Relaxed surfaces of NbO (Pm-3m)

Miller indices refer to the conventional cell with roughly a = 4.2 Å. A slab's termination, or an adsorbate's site, needn't be the most stable one. Unless it was free, the lattice is the bulk crystal's, which may come from another functional.

A (221) slab (48 Nb and 48 O atoms), relaxed in r2SCAN:
96
Lattice="5.9644 0 0 0 17.8932 0 0 0 26.0266" pbc="T T F"
O 0.063 0.331 7.383
O 3.045 9.468 7.386
Nb 3.044 3.982 7.55
Nb 1.542 1.555 8.18
Nb 4.548 1.555 8.181
O 0.062 5.937 8.267
Nb 1.525 10.566 8.307
Nb 4.565 10.567 8.307
O 3.044 14.832 8.28
O 1.552 3.551 8.748
O 4.537 3.55 8.749
O 1.594 12.452 8.813
O 4.496 12.453 8.813
Nb 3.045 8.12 8.947
Nb 0.062 16.921 8.914
Nb 1.572 5.549 9.424
Nb 4.517 5.549 9.425
O 3.045 0.983 9.469
Nb 1.604 14.381 9.498
Nb 4.484 14.381 9.498
O 0.062 9.974 9.561
Nb 0.062 2.898 10.109
O 1.542 7.468 10.229
O 4.547 7.468 10.229
O 1.548 16.36 10.236
O 4.541 16.361 10.236
Nb 3.044 11.899 10.266
Nb 1.479 0.511 10.791
Nb 4.61 0.511 10.792
O 3.044 5.001 10.9
Nb 1.616 9.481 10.894
Nb 4.474 9.481 10.894
O 0.062 13.882 10.932
O 1.556 2.502 11.555
O 4.533 2.502 11.555
Nb 0.062 6.985 11.64
Nb 3.044 15.832 11.581
O 1.552 11.438 11.679
O 4.537 11.439 11.679
O 0.062 0 12.282
Nb 1.562 4.487 12.262
Nb 4.527 4.487 12.261
Nb 1.564 13.436 12.297
Nb 4.525 13.437 12.297
O 3.045 8.955 12.361
Nb 3.044 1.999 12.945
O 1.554 6.461 13.013
O 4.536 6.461 13.013
O 1.553 15.408 13.013
O 4.535 15.408 13.013
Nb 0.062 10.924 13.081
O 0.062 3.968 13.666
O 3.044 12.923 13.745
Nb 1.543 17.379 13.73
Nb 4.546 17.38 13.73
Nb 1.545 8.436 13.765
Nb 4.544 8.436 13.765
O 1.555 1.484 14.348
O 4.534 1.485 14.348
Nb 3.045 5.938 14.387
Nb 0.062 14.984 14.445
O 1.551 10.421 14.471
O 4.538 10.421 14.472
Nb 1.491 3.442 15.132
Nb 4.598 3.442 15.132
O 0.062 7.922 15.127
O 3.044 16.934 15.095
Nb 1.627 12.411 15.235
Nb 4.461 12.411 15.235
Nb 0.062 1.024 15.761
O 1.565 5.455 15.797
O 4.524 5.455 15.797
O 1.559 14.455 15.79
O 4.53 14.456 15.791
Nb 3.044 10.025 15.918
O 3.045 2.949 16.465
Nb 1.502 16.435 16.529
Nb 4.586 16.435 16.529
Nb 1.535 7.374 16.601
Nb 4.554 7.373 16.602
O 0.062 11.94 16.558
Nb 0.063 4.803 17.08
Nb 3.044 13.895 17.112
O 1.513 0.47 17.214
O 4.576 0.471 17.214
O 1.554 9.372 17.278
O 4.534 9.372 17.279
Nb 1.583 2.356 17.72
Nb 4.507 2.357 17.72
O 0.062 15.984 17.746
O 3.044 6.986 17.76
Nb 1.565 11.367 17.846
Nb 4.524 11.368 17.847
Nb 0.062 8.941 18.476
O 0.063 3.455 18.64
O 3.045 12.592 18.644

A (111) slab (30 Nb and 30 O atoms), relaxed in r2SCAN:
60
Lattice="5.9644 0 0 0 10.3306 0 0 0 26.9548" pbc="T T F"
O 1.33 0.856 7.466
O 5.925 8.795 7.495
O 3.066 5.179 7.615
Nb 1.491 9.523 8.538
Nb 0.181 1.784 8.638
Nb 4.531 9.343 8.639
Nb 1.562 4.324 8.731
Nb 4.561 4.29 8.704
Nb 3.015 6.885 8.732
O 3.03 0.04 9.787
O 1.516 7.775 9.82
O 1.529 2.608 9.91
O 4.543 2.577 9.875
O 0.058 5.124 9.92
O 4.495 7.764 9.909
Nb 1.514 0.824 10.997
Nb 4.564 0.841 10.983
Nb 3.06 3.515 11.008
Nb 1.606 5.999 11.006
Nb 4.458 5.973 10.995
Nb 0.068 8.681 10.998
O 0.062 1.709 12.273
O 1.551 4.297 12.269
O 4.532 4.304 12.283
O 3.046 6.901 12.266
O 1.554 9.477 12.265
O 4.53 9.48 12.26
Nb 3.059 0 13.477
Nb 1.562 2.575 13.467
Nb 4.531 2.565 13.464
Nb 0.067 5.165 13.477
Nb 1.562 7.755 13.488
Nb 4.531 7.766 13.491
O 1.554 0.854 14.69
O 4.53 0.851 14.695
O 3.046 3.429 14.689
O 1.551 6.034 14.685
O 4.532 6.027 14.671
O 0.062 8.621 14.681
Nb 1.606 4.331 15.949
Nb 3.06 6.815 15.947
Nb 0.068 1.65 15.957
Nb 4.458 4.358 15.96
Nb 1.514 9.507 15.957
Nb 4.564 9.489 15.971
O 4.495 2.566 17.046
O 0.058 5.206 17.035
O 1.529 7.723 17.045
O 1.516 2.556 17.135
O 4.543 7.754 17.08
O 3.03 10.291 17.168
Nb 3.015 3.446 18.223
Nb 1.562 6.007 18.223
Nb 4.531 0.987 18.316
Nb 4.561 6.041 18.251
Nb 0.181 8.547 18.317
Nb 1.491 0.808 18.417
O 3.066 5.152 19.34
O 5.925 1.536 19.46
O 1.33 9.475 19.489

A (310) slab (48 Nb and 48 O atoms), relaxed in r2SCAN:
96
Lattice="8.4349 0 0 0 13.3368 0 0 0 25.4494" pbc="T T F"
O 8.404 4.149 7.178
O 2.111 13.151 7.439
Nb 0.007 6.092 7.741
O 4.208 4.363 7.821
O 4.27 11.271 8.049
O 8.39 11.263 8.037
Nb 2.119 11.318 8.146
Nb 2.062 4.505 8.159
Nb 6.341 4.577 8.172
Nb 6.333 11.094 8.216
O 2.133 9.289 8.727
Nb 8.373 2.846 8.757
O 6.315 9.241 8.778
Nb 4.272 2.68 8.88
Nb 2.103 0.597 9.187
O 8.401 0.725 9.23
O 4.254 0.634 9.25
O 0.008 7.318 9.362
Nb 2.192 7.393 9.406
Nb 6.341 0.694 9.528
Nb 6.272 7.319 9.451
O 4.235 7.391 9.452
Nb 8.42 11.999 9.941
O 2.265 5.33 10.047
Nb 4.233 11.987 9.953
O 6.167 5.325 10.104
Nb 2.088 3.317 10.681
Nb 6.324 3.342 10.703
Nb 2.111 10 10.669
Nb 6.328 10.008 10.742
O 4.208 3.295 10.785
O 8.424 3.3 10.762
O 0.005 10.012 10.756
O 4.219 10.028 10.791
O 2.112 1.346 11.355
O 6.324 1.342 11.442
Nb 0.006 7.984 11.356
Nb 4.212 8.004 11.424
O 0.003 5.99 12.029
Nb 2.118 6.016 11.98
O 0.005 12.667 12.002
Nb 2.117 12.7 11.983
O 4.219 12.687 12.047
O 4.216 6.006 12.101
Nb 6.323 6.048 12.062
Nb 6.321 12.642 12.052
Nb 0.002 3.995 12.705
Nb 4.219 4.007 12.744
O 2.11 10.686 12.709
O 6.328 10.652 12.741
O 8.433 1.996 13.349
Nb 2.105 1.954 13.388
O 4.22 2.012 13.42
O 0.002 8.651 13.402
Nb 2.104 8.697 13.397
O 4.222 8.671 13.448
Nb 6.335 1.986 13.469
Nb 6.335 8.639 13.467
O 2.107 6.66 14.007
Nb 8.429 13.335 14.026
Nb 4.223 0.018 14.094
O 6.329 6.656 14.094
Nb 2.107 4.66 14.746
O 4.206 4.702 14.687
O 8.426 4.707 14.665
O 0.001 11.311 14.658
Nb 2.11 11.331 14.707
O 4.222 11.327 14.693
Nb 6.306 4.685 14.768
Nb 6.328 11.339 14.78
O 1.949 2.677 15.346
O 6.482 2.672 15.402
Nb 4.203 9.34 15.509
Nb 0.016 9.352 15.497
Nb 2.124 7.308 15.922
O 0.017 0.611 15.997
Nb 6.409 0.609 16.044
Nb 2.055 0.683 15.998
O 4.226 0.685 16.088
O 4.184 7.277 16.219
O 0.036 7.368 16.199
Nb 6.321 7.405 16.263
Nb 0.054 5.322 16.57
Nb 4.156 5.156 16.693
O 6.35 12.05 16.723
O 2.097 12.098 16.671
Nb 2.115 10.244 17.233
Nb 2.124 3.425 17.278
Nb 6.279 3.497 17.29
Nb 6.337 10.021 17.303
O 0.052 10.068 17.4
O 4.172 10.076 17.412
O 8.425 3.639 17.628
Nb 4.225 1.91 17.708
O 6.328 8.188 18.01
O 4.186 3.853 18.271

A (311) slab (54 Nb and 54 O atoms), relaxed in r2SCAN:
108
Lattice="5.9644 0 0 0 19.7816 0 0 0 26.2245" pbc="T T F"
O 5.962 12.563 7.01
O 1.136 18.201 7.426
O 4.082 8.407 7.45
O 5.801 0.671 8.081
Nb 1.5 2.039 8.238
Nb 4.415 2.15 8.249
Nb 3.136 6.914 8.181
Nb 4.495 12.042 8.155
Nb 1.445 12.074 8.19
Nb 0.137 16.754 8.163
O 2.933 10.678 8.418
O 1.461 5.808 8.634
O 4.426 15.676 8.637
O 4.536 5.699 8.695
O 1.54 15.565 8.723
Nb 1.395 19.226 9.097
Nb 4.439 9.356 9.161
Nb 0.077 4.499 9.315
Nb 3.046 14.364 9.313
Nb 1.482 9.499 9.398
Nb 4.491 19.397 9.374
O 0.027 8.085 9.843
O 3 17.995 9.821
O 1.543 3.154 9.929
O 4.433 3.208 9.946
O 1.5 13.045 9.974
O 4.494 13.026 9.957
Nb 2.964 1.751 10.541
Nb 1.561 6.764 10.506
Nb 4.457 6.751 10.54
Nb 5.945 11.644 10.485
Nb 1.474 16.655 10.539
Nb 4.541 16.68 10.5
O 1.537 0.413 11.237
O 4.479 10.338 11.184
O 1.515 10.355 11.226
O 0.021 15.292 11.242
O 4.474 0.439 11.256
O 3.007 5.403 11.262
Nb 1.48 4.07 11.829
Nb 4.537 4.055 11.843
Nb 3.027 8.99 11.797
Nb 1.557 13.958 11.843
Nb 4.461 13.972 11.835
Nb 0.042 18.883 11.77
O 0.03 2.681 12.474
O 4.514 7.644 12.459
O 1.512 7.658 12.457
O 3.013 12.58 12.459
O 1.527 17.537 12.457
O 4.497 17.545 12.454
Nb 1.515 1.326 13.106
Nb 4.498 1.363 13.136
Nb 0.051 6.294 13.112
Nb 4.498 11.225 13.088
Nb 1.515 11.262 13.119
Nb 3.032 16.185 13.112
O 3.013 0.009 13.765
O 1.512 4.93 13.767
O 4.514 4.945 13.765
O 0.03 9.907 13.75
O 1.527 14.833 13.767
O 4.497 14.825 13.771
Nb 3.027 3.599 14.427
Nb 1.48 8.518 14.395
Nb 4.537 8.533 14.382
Nb 1.557 18.412 14.381
Nb 4.461 18.398 14.389
Nb 0.042 13.487 14.454
O 1.515 2.233 14.998
O 4.479 2.25 15.041
O 3.007 7.186 14.963
O 4.474 12.149 14.968
O 1.537 12.176 14.987
O 0.021 17.078 14.982
Nb 5.945 0.944 15.74
Nb 1.561 5.824 15.718
Nb 4.457 5.838 15.685
Nb 2.964 10.838 15.684
Nb 1.474 15.715 15.686
Nb 4.541 15.69 15.725
O 1.543 9.435 16.296
O 4.433 9.38 16.279
O 1.5 19.325 16.251
O 4.494 19.344 16.268
O 0.027 4.503 16.382
O 3 14.375 16.404
Nb 1.482 3.089 16.827
Nb 0.077 8.089 16.909
Nb 4.491 12.973 16.85
Nb 3.046 18.006 16.912
Nb 4.439 3.233 17.064
Nb 1.395 13.144 17.127
O 4.536 6.889 17.529
O 1.54 16.805 17.502
O 1.461 6.78 17.59
O 4.426 16.694 17.587
O 2.933 1.911 17.806
Nb 1.445 0.514 18.034
Nb 3.136 5.675 18.043
Nb 4.415 10.438 17.976
Nb 1.5 10.549 17.987
Nb 4.495 0.547 18.07
O 5.801 11.918 18.144
Nb 0.137 15.616 18.062
O 4.082 4.182 18.774
O 1.136 14.169 18.799
O 5.962 0.025 19.214

A (211) slab (36 Nb and 36 O atoms), relaxed in r2SCAN:
72
Lattice="7.3049 0 0 0 11.9288 0 0 0 25.1106" pbc="T T F"
O 0.176 5.964 7.159
Nb 4.619 0 7.629
O 3.631 1.55 8.222
O 3.631 10.379 8.222
O 3.649 4.353 8.401
Nb 7.288 4.49 8.382
Nb 7.288 7.439 8.382
O 3.649 7.575 8.401
Nb 7.211 1.448 8.453
Nb 7.211 10.481 8.453
O 6 2.978 8.969
O 6 8.951 8.969
Nb 2.454 3.037 9.086
Nb 2.454 8.892 9.086
O 1.263 1.433 9.94
Nb 4.886 1.432 9.929
Nb 4.854 4.502 9.92
Nb 4.854 7.427 9.92
O 1.263 10.496 9.94
Nb 4.886 10.497 9.929
O 1.197 4.447 10.01
O 1.197 7.481 10.01
Nb 7.242 5.964 10.745
Nb 7.267 0 10.81
O 3.638 5.964 10.813
O 3.661 0 10.892
Nb 2.431 1.528 11.686
O 6.08 1.509 11.711
Nb 2.463 4.43 11.658
O 6.109 4.487 11.71
O 6.109 7.441 11.71
Nb 2.463 7.499 11.658
Nb 2.431 10.401 11.686
O 6.08 10.42 11.711
O 1.217 2.992 12.555
Nb 4.87 3.037 12.555
O 1.217 8.936 12.555
Nb 4.87 8.892 12.555
Nb 0.004 1.528 13.425
O 3.66 1.509 13.4
O 3.631 4.487 13.401
O 3.631 7.441 13.401
Nb 0.004 10.401 13.425
O 3.66 10.42 13.4
Nb 7.276 4.43 13.453
Nb 7.276 7.499 13.453
O 6.079 0 14.219
Nb 2.473 0 14.3
O 6.102 5.964 14.298
Nb 2.497 5.964 14.366
O 1.238 4.447 15.1
O 1.238 7.481 15.1
O 1.171 1.433 15.171
Nb 4.853 1.432 15.182
Nb 4.886 4.502 15.19
Nb 4.886 7.427 15.19
O 1.171 10.496 15.171
Nb 4.853 10.497 15.182
Nb 7.286 3.037 16.025
Nb 7.286 8.892 16.025
O 3.74 2.978 16.142
O 3.74 8.951 16.142
Nb 2.529 1.448 16.657
O 6.091 4.353 16.709
Nb 2.452 4.49 16.729
Nb 2.452 7.439 16.729
O 6.091 7.575 16.709
Nb 2.529 10.481 16.657
O 6.108 1.55 16.889
O 6.108 10.379 16.889
Nb 5.121 0 17.482
O 2.259 5.964 17.952

A (211) slab (18 Nb and 18 O atoms), relaxed in r2SCAN with the first 12 atoms held:
36
Lattice="5.9644 0 0 0 7.3049 0 0 0 24.2497" pbc="T T F"
Nb 0 0 10.834
O 0 3.652 10.834
Nb 1.491 2.435 11.694
Nb 4.473 2.435 11.694
O 1.491 6.087 11.694
O 4.473 6.087 11.694
O 2.982 1.217 12.555
Nb 2.982 4.87 12.555
Nb 1.491 0 13.416
Nb 4.473 0 13.416
O 1.491 3.652 13.416
O 4.473 3.652 13.416
O 0 6.699 7.058
Nb 0 4.667 7.626
O 1.532 3.6 8.218
O 4.433 3.6 8.218
Nb 1.467 7.222 8.401
Nb 4.498 7.222 8.401
Nb 2.982 2.461 9.149
O 2.982 6.099 9.178
Nb 1.428 4.903 9.924
Nb 4.536 4.903 9.924
O 1.503 1.238 9.986
O 4.461 1.238 9.986
Nb 0 2.516 14.317
O 0 6.092 14.287
O 1.479 1.241 15.085
O 4.486 1.241 15.085
Nb 1.486 4.894 15.227
Nb 4.478 4.894 15.227
Nb 2.982 0.028 16.062
O 2.982 3.792 16.299
Nb 1.447 2.462 16.667
Nb 4.517 2.462 16.667
O 1.57 6.169 16.665
O 4.394 6.169 16.665

A (311) slab (27 Nb and 27 O atoms), relaxed in r2SCAN with the first 24 atoms held:
54
Lattice="5.9644 0 0 2.9822 9.8908 0 0 0 25.5887" pbc="T T F"
O 1.491 0.45 10.569
O 4.473 0.45 10.569
O 2.982 5.395 10.569
Nb 1.491 4.046 11.205
Nb 4.473 4.046 11.205
Nb 2.982 8.992 11.205
O 5.964 2.697 11.841
O 4.473 7.643 11.841
O 7.455 7.643 11.841
Nb 1.491 1.349 12.476
Nb 4.473 1.349 12.476
Nb 5.964 6.294 12.476
O 2.982 0 13.112
O 1.491 4.945 13.112
O 4.473 4.945 13.112
Nb 2.982 3.597 13.748
Nb 4.473 8.542 13.748
Nb 7.455 8.542 13.748
O 1.491 2.248 14.384
O 4.473 2.248 14.384
O 2.982 7.193 14.384
Nb 5.964 0.899 15.02
Nb 4.473 5.845 15.02
Nb 7.455 5.845 15.02
O 5.964 0.591 7.24
Nb 1.469 2.041 7.598
Nb 4.496 2.041 7.598
Nb 2.982 6.796 7.561
O 4.556 5.792 8.028
O 7.373 5.792 8.028
Nb 4.365 9.473 8.646
Nb 7.563 9.473 8.646
Nb 5.964 4.465 8.704
O 1.529 3.163 9.289
O 4.435 3.163 9.289
O 5.964 8.157 9.256
Nb 2.982 1.779 9.924
Nb 4.463 6.783 9.885
Nb 7.466 6.783 9.885
O 5.964 4.482 15.62
O 4.498 9.44 15.614
O 7.431 9.44 15.614
Nb 5.964 8.01 16.35
Nb 1.535 3.224 16.391
Nb 4.43 3.224 16.391
O 4.482 6.798 16.878
O 7.447 6.798 16.878
O 2.982 1.837 17.073
Nb 1.473 0.466 17.409
Nb 4.491 0.466 17.409
Nb 2.982 5.428 17.463
O 1.581 4.18 18.029
O 4.384 4.18 18.029
O 2.982 9.883 18.558

A (110) slab (15 Nb and 15 O atoms), relaxed in r2SCAN:
30
Lattice="4.2175 0 0 0 5.9644 0 0 0 29.691" pbc="T T F"
O 0 4.778 7.306
Nb 2.109 4.57 7.682
O 2.109 3.01 8.847
Nb 0 5.853 9.03
Nb 2.109 1.5 10.289
O 0 1.559 10.251
Nb 2.109 4.489 10.346
O 0 4.439 10.457
Nb 0 2.896 11.893
O 2.109 5.928 11.868
Nb 2.109 1.46 13.307
O 0 4.425 13.333
O 0 1.43 13.372
Nb 2.109 4.426 13.389
O 2.109 2.912 14.845
Nb 0 5.903 14.845
O 0 1.43 16.319
Nb 2.109 4.426 16.302
Nb 2.109 1.46 16.384
O 0 4.425 16.357
Nb 0 2.896 17.798
O 2.109 5.928 17.823
O 0 4.439 19.234
Nb 2.109 4.489 19.345
Nb 2.109 1.5 19.402
O 0 1.559 19.44
Nb 0 5.853 20.661
O 2.109 3.01 20.844
Nb 2.109 4.57 22.009
O 0 4.778 22.384
